Relaxed crystal structures

LaMn3AlN4 (P4/mmm), relaxed in r2SCAN:
{"group": "P4/mmm", "cell": {"a": 5.691, "c": 6.381}, "sites": [["La", "2e", 0, 0.5, 0.5], ["Mn", "2g", 0, 0, 0.2861], ["Mn", "4l", 0.3082, 0, 0], ["Al", "2h", 0.5, 0.5, 0.2534], ["N", "8r", 0.2461, 0.2461, 0.2165]]}

LaMn3AlN4 (I41/a), relaxed in r2SCAN:
{"group": "I4_1/a", "origin": 1, "cell": {"a": 11.555, "c": 13.176}, "sites": [["La", "16f", 0.7496, 0.7546, 0.0636], ["Al", "16f", 0.0215, 0.8319, 0.313], ["Mn", "16f", 0.0176, 0.8562, 0.0669], ["Mn", "16f", 0.0191, 0.8439, 0.5533], ["Mn", "16f", 0.016, 0.8552, 0.8119], ["N", "16f", 0.1784, 0.9157, 0.0613], ["N", "16f", 0.1608, 0.9163, 0.3168], ["N", "16f", 0.1775, 0.9212, 0.5724], ["N", "16f", 0.1747, 0.9247, 0.803]]}

LaMn3AlN4 (P-1), relaxed in r2SCAN:
{"group": "P-1", "cell": {"a": 3.227, "b": 8.23, "c": 8.298, "alpha": 90.79, "beta": 90.93, "gamma": 90.88}, "sites": [["La", "2i", 0.243, 0.2594, 0.262], ["Mn", "2i", 0.2152, 0.4215, 0.8814], ["Mn", "2i", 0.2526, 0.0817, 0.6153], ["Mn", "2i", 0.2682, 0.6163, 0.4217], ["Al", "2i", 0.2535, 0.8868, 0.062], ["N", "2i", 0.241, 0.0172, 0.8614], ["N", "2i", 0.2427, 0.5152, 0.6584], ["N", "2i", 0.2547, 0.8434, 0.5163], ["N", "2i", 0.2658, 0.6715, 0.9945]]}

LaMn3AlN4 (P21/c), relaxed in r2SCAN:
{"group": "P2_1/c", "cell": {"a": 11.433, "b": 6.841, "c": 5.899, "beta": 89.39}, "sites": [["La", "4e", -0.003, 0.1236, 0.7491], ["N", "4e", 0.1425, 0.1266, 0.0805], ["N", "4e", 0.1472, 0.6255, 0.0798], ["Mn", "4e", 0.2188, 0.1337, 0.4129], ["Mn", "4e", 0.2222, 0.6241, 0.4108], ["N", "4e", 0.3977, 0.1481, 0.3954], ["N", "4e", 0.4009, 0.609, 0.4347], ["Al", "4e", 0.4285, 0.1331, 0.0798], ["Mn", "4e", 0.402, 0.6051, 0.0853]]}

LaMn3AlN4 (Pmm2), relaxed in r2SCAN:
{"group": "Pmm2", "cell": {"a": 3.955, "b": 3.929, "c": 53.657}, "sites": [["N", "1c", 0.5, 0, 0.001], ["N", "1b", 0, 0.5, 1.0008], ["Mn", "1a", 0, 0, 0.0075], ["Mn", "1d", 0.5, 0.5, 0.9926], ["Mn", "1c", 0.5, 0, 0.0381], ["Mn", "1b", 0, 0.5, 0.0381], ["Mn", "1a", 0, 0, 0.0751], ["Mn", "1d", 0.5, 0.5, 0.0755], ["N", "1c", 0.5, 0, 0.0752], ["N", "1b", 0, 0.5, 0.0751], ["Mn", "1c", 0.5, 0, 0.1122], ["Mn", "1b", 0, 0.5, 0.1122], ["Mn", "1a", 0, 0, 0.1474], ["Mn", "1d", 0.5, 0.5, 0.1474], ["N", "1c", 0.5, 0, 0.1493], ["N", "1b", 0, 0.5, 0.1492], ["Al", "1c", 0.5, 0, 0.1885], ["Al", "1b", 0, 0.5, 0.1885], ["N", "1a", 0, 0, 0.1888], ["N", "1d", 0.5, 0.5, 0.1888], ["Al", "1a", 0, 0, 0.2272], ["Al", "1d", 0.5, 0.5, 0.2272], ["N", "1c", 0.5, 0, 0.2272], ["N", "1b", 0, 0.5, 0.2272], ["Al", "1c", 0.5, 0, 0.2656], ["Al", "1b", 0, 0.5, 0.2656], ["N", "1a", 0, 0, 0.2656], ["N", "1d", 0.5, 0.5, 0.2657], ["Al", "1a", 0, 0, 0.3042], ["Al", "1d", 0.5, 0.5, 0.3042], ["N", "1c", 0.5, 0, 0.304], ["N", "1b", 0, 0.5, 0.3041], ["Mn", "1c", 0.5, 0, 0.3453], ["Mn", "1b", 0, 0.5, 0.3452], ["N", "1a", 0, 0, 0.3432], ["N", "1d", 0.5, 0.5, 0.3439], ["Mn", "1a", 0, 0, 0.3795], ["Mn", "1d", 0.5, 0.5, 0.3799], ["Mn", "1c", 0.5, 0, 0.4104], ["Mn", "1b", 0, 0.5, 0.4104], ["N", "1c", 0.5, 0, 0.4482], ["N", "1b", 0, 0.5, 0.4477], ["Mn", "1d", 0.5, 0.5, 0.4423], ["Mn", "1a", 0, 0, 0.4568], ["La", "1d", 0.5, 0.5, 0.4953], ["N", "1a", 0, 0, 0.4969], ["N", "1d", 0.5, 0.5, 0.5379], ["La", "1a", 0, 0, 0.5418], ["Mn", "1d", 0.5, 0.5, 0.5755], ["N", "1c", 0.5, 0, 0.5902], ["N", "1b", 0, 0.5, 0.5826], ["Mn", "1a", 0, 0, 0.5983], ["La", "1d", 0.5, 0.5, 0.6322], ["N", "1a", 0, 0, 0.6357], ["N", "1d", 0.5, 0.5, 0.6758], ["La", "1a", 0, 0, 0.6798], ["Mn", "1d", 0.5, 0.5, 0.7131], ["N", "1c", 0.5, 0, 0.7292], ["N", "1b", 0, 0.5, 0.7205], ["Mn", "1a", 0, 0, 0.7366], ["La", "1d", 0.5, 0.5, 0.7699], ["N", "1a", 0, 0, 0.7739], ["N", "1d", 0.5, 0.5, 0.814], ["La", "1a", 0, 0, 0.8175], ["Mn", "1d", 0.5, 0.5, 0.8515], ["N", "1c", 0.5, 0, 0.8665], ["N", "1b", 0, 0.5, 0.86], ["Mn", "1a", 0, 0, 0.874], ["La", "1d", 0.5, 0.5, 0.9078], ["N", "1a", 0, 0, 0.9119], ["N", "1d", 0.5, 0.5, 0.9525], ["La", "1a", 0, 0, 0.9543]]}

LaMn3AlN4 (P-1), relaxed in r2SCAN:
{"group": "P-1", "cell": {"a": 7.517, "b": 5.995, "c": 13.166, "alpha": 74.1, "beta": 129.7, "gamma": 99.82}, "sites": [["La", "2i", 0.5119, 0.4992, 0.1328], ["La", "2i", 0.5071, 0.499, 0.3808], ["Al", "2i", 0.3253, 0.0397, 0.9952], ["Mn", "2i", 0.3069, 0.0414, 0.2415], ["Mn", "2i", 0.3015, 0.0331, 0.4872], ["Mn", "2i", 0.2769, 0.0287, 0.7228], ["Al", "2i", 0.9645, 0.326, 0.9449], ["Mn", "2i", 0.9634, 0.2968, 0.2048], ["Mn", "2i", 0.9672, 0.3038, 0.4515], ["Mn", "2i", 0.9594, 0.301, 0.6953], ["N", "2i", 0.1603, 0.3225, 0.9017], ["N", "2i", 0.1448, 0.3556, 0.1276], ["N", "2i", 0.1676, 0.3559, 0.3911], ["N", "2i", 0.1776, 0.3583, 0.6472], ["N", "2i", 0.696, 0.15, 0.8742], ["N", "2i", 0.6428, 0.1484, 0.0891], ["N", "2i", 0.6412, 0.1747, 0.3406], ["N", "2i", 0.6403, 0.1693, 0.5932]]}

LaMn3AlN4 (P42/m), relaxed in r2SCAN:
{"group": "P4_2/m", "cell": {"a": 11.552, "c": 3.245}, "sites": [["La", "4j", 0.7478, 0.7414, 0], ["Al", "4j", 0.0217, 0.8383, 0], ["N", "4j", 0.1534, 0.9348, 0], ["Mn", "4j", 0.5155, 0.3505, 0], ["N", "4j", 0.6784, 0.4134, 0], ["Mn", "4j", 0.523, 0.8477, 0.5], ["N", "4j", 0.6843, 0.917, 0.5], ["Mn", "4j", 0.0137, 0.3678, 0.5], ["N", "4j", 0.1779, 0.4172, 0.5]]}

LaMg3AlN4 (P42/m), no spin, relaxed in r2SCAN:
{"group": "P4_2/m", "cell": {"a": 11.782, "c": 3.338}, "sites": [["La", "4j", 0.744, 0.7363, 0], ["Al", "4j", 0.0293, 0.8439, 0], ["N", "4j", 0.1523, 0.9447, 0], ["Mg", "4j", 0.5159, 0.3383, 0], ["N", "4j", 0.6737, 0.4103, 0], ["Mg", "4j", 0.5251, 0.8455, 0.5], ["N", "4j", 0.6912, 0.9126, 0.5], ["Mg", "4j", 0.015, 0.3346, 0.5], ["N", "4j", 0.1657, 0.4183, 0.5]]}

LaMg3AlN4 (I41/a), no spin, relaxed in r2SCAN:
{"group": "I4_1/a", "origin": 1, "cell": {"a": 11.753, "c": 13.41}, "sites": [["La", "16f", 0.7424, 0.7458, 0.0804], ["Al", "16f", 0.0187, 0.8364, 0.0605], ["Mg", "16f", 0.018, 0.84, 0.3133], ["Mg", "16f", 0.0196, 0.8394, 0.5601], ["Mg", "16f", 0.021, 0.8474, 0.8124], ["N", "16f", 0.1544, 0.9228, 0.0546], ["N", "16f", 0.1703, 0.9151, 0.3135], ["N", "16f", 0.1785, 0.9135, 0.5646], ["N", "16f", 0.1769, 0.9312, 0.8194]]}

LaMn3AlN4 (C2/m), relaxed in r2SCAN:
{"group": "I2/m", "cell": {"a": 11.536, "b": 3.244, "c": 23.126, "beta": 90.11}, "sites": [["La", "4i", 0.2514, 0, 0.1278], ["La", "4i", 0.7411, 0.5, 0.1274], ["Al", "4i", 0.022, 0, 0.919], ["Al", "4i", 0.1615, 0.5, 0.0098], ["N", "4i", 0.1553, 0, 0.9664], ["N", "4i", 0.0646, 0.5, 0.0753], ["Mn", "4i", 0.5228, 0.5, 0.924], ["Mn", "4i", 0.6333, 0, 0.0077], ["N", "4i", 0.6841, 0.5, 0.959], ["N", "4i", 0.583, 0, 0.0898], ["Mn", "4i", 0.0125, 0.5, 0.1852], ["Mn", "4i", 0.9849, 0.5, 0.3242], ["Mn", "4i", 0.152, 0, 0.259], ["Mn", "4i", 0.8485, 0, 0.2395], ["N", "4i", 0.1783, 0.5, 0.2067], ["N", "4i", 0.8223, 0.5, 0.2919], ["N", "4i", 0.086, 0, 0.3393], ["N", "4i", 0.9177, 0, 0.1583]]}

LaMn3AlN4 (P-4), relaxed in r2SCAN:
{"group": "P-4", "cell": {"a": 11.581, "c": 3.233}, "sites": [["La", "1a", 0, 0, 0], ["La", "1c", 0.5, 0.5, 0], ["La", "2g", 0, 0.5, 0.484], ["Mn", "4h", 0.0819, 0.2317, 0.4754], ["Mn", "4h", 0.114, 0.7334, 0.9902], ["Mn", "4h", 0.2277, 0.3724, 0.9675], ["Al", "4h", 0.276, 0.5693, 0.4966], ["N", "4h", 0.0584, 0.3387, 0.9779], ["N", "4h", 0.0821, 0.8348, 0.495], ["N", "4h", 0.1925, 0.5703, 0.9963], ["N", "4h", 0.3416, 0.4126, 0.4927]]}

LaMn3AlN4 (P2/m), relaxed in r2SCAN:
{"group": "P2/m", "cell": {"a": 8.153, "b": 3.246, "c": 16.36, "beta": 89.81}, "sites": [["La", "2m", 0.0015, 0, 0.2576], ["La", "1e", 0.5, 0.5, 0], ["La", "1h", 0.5, 0.5, 0.5], ["Al", "2m", 0.1781, 0, 0.9298], ["Al", "2n", 0.1439, 0.5, 0.093], ["N", "2m", 0.2199, 0, 0.0429], ["N", "2n", 0.9149, 0.5, 0.1097], ["Mn", "2m", 0.1691, 0, 0.4349], ["Mn", "2n", 0.1339, 0.5, 0.5828], ["N", "2m", 0.2601, 0, 0.549], ["N", "2n", 0.906, 0.5, 0.6317], ["Mn", "2n", 0.6576, 0.5, 0.1897], ["Mn", "2m", 0.6313, 0, 0.3335], ["Mn", "2n", 0.33, 0.5, 0.3167], ["Mn", "2m", 0.391, 0, 0.1798], ["N", "2n", 0.7679, 0.5, 0.2956], ["N", "2m", 0.4046, 0, 0.38], ["N", "2n", 0.2397, 0.5, 0.1988], ["N", "2m", 0.6017, 0, 0.1135]]}

LaMn3AlN4 (P42/m), relaxed in HSE06:
{"group": "P4_2/m", "cell": {"a": 11.677, "c": 3.299}, "sites": [["La", "4j", 0.7449, 0.7386, 0], ["Al", "4j", 0.0267, 0.8421, 0], ["N", "4j", 0.1532, 0.9418, 0], ["Mn", "4j", 0.5155, 0.3464, 0], ["N", "4j", 0.6785, 0.4088, 0], ["Mn", "4j", 0.524, 0.8481, 0.5], ["N", "4j", 0.6907, 0.9109, 0.5], ["Mn", "4j", 0.014, 0.3519, 0.5], ["N", "4j", 0.1739, 0.415, 0.5]]}

LaMn3AlN4 (I41/a), relaxed in HSE06:
{"group": "I4_1/a", "origin": 1, "cell": {"a": 11.658, "c": 13.248}, "sites": [["La", "16f", 0.7445, 0.7466, 0.0635], ["Al", "16f", 0.0184, 0.8364, 0.0602], ["Mn", "16f", 0.0167, 0.8503, 0.3163], ["Mn", "16f", 0.0177, 0.8462, 0.5614], ["Mn", "16f", 0.02, 0.8483, 0.81], ["N", "16f", 0.155, 0.9214, 0.054], ["N", "16f", 0.1774, 0.9105, 0.312], ["N", "16f", 0.1812, 0.9103, 0.5637], ["N", "16f", 0.1787, 0.9283, 0.8199]]}
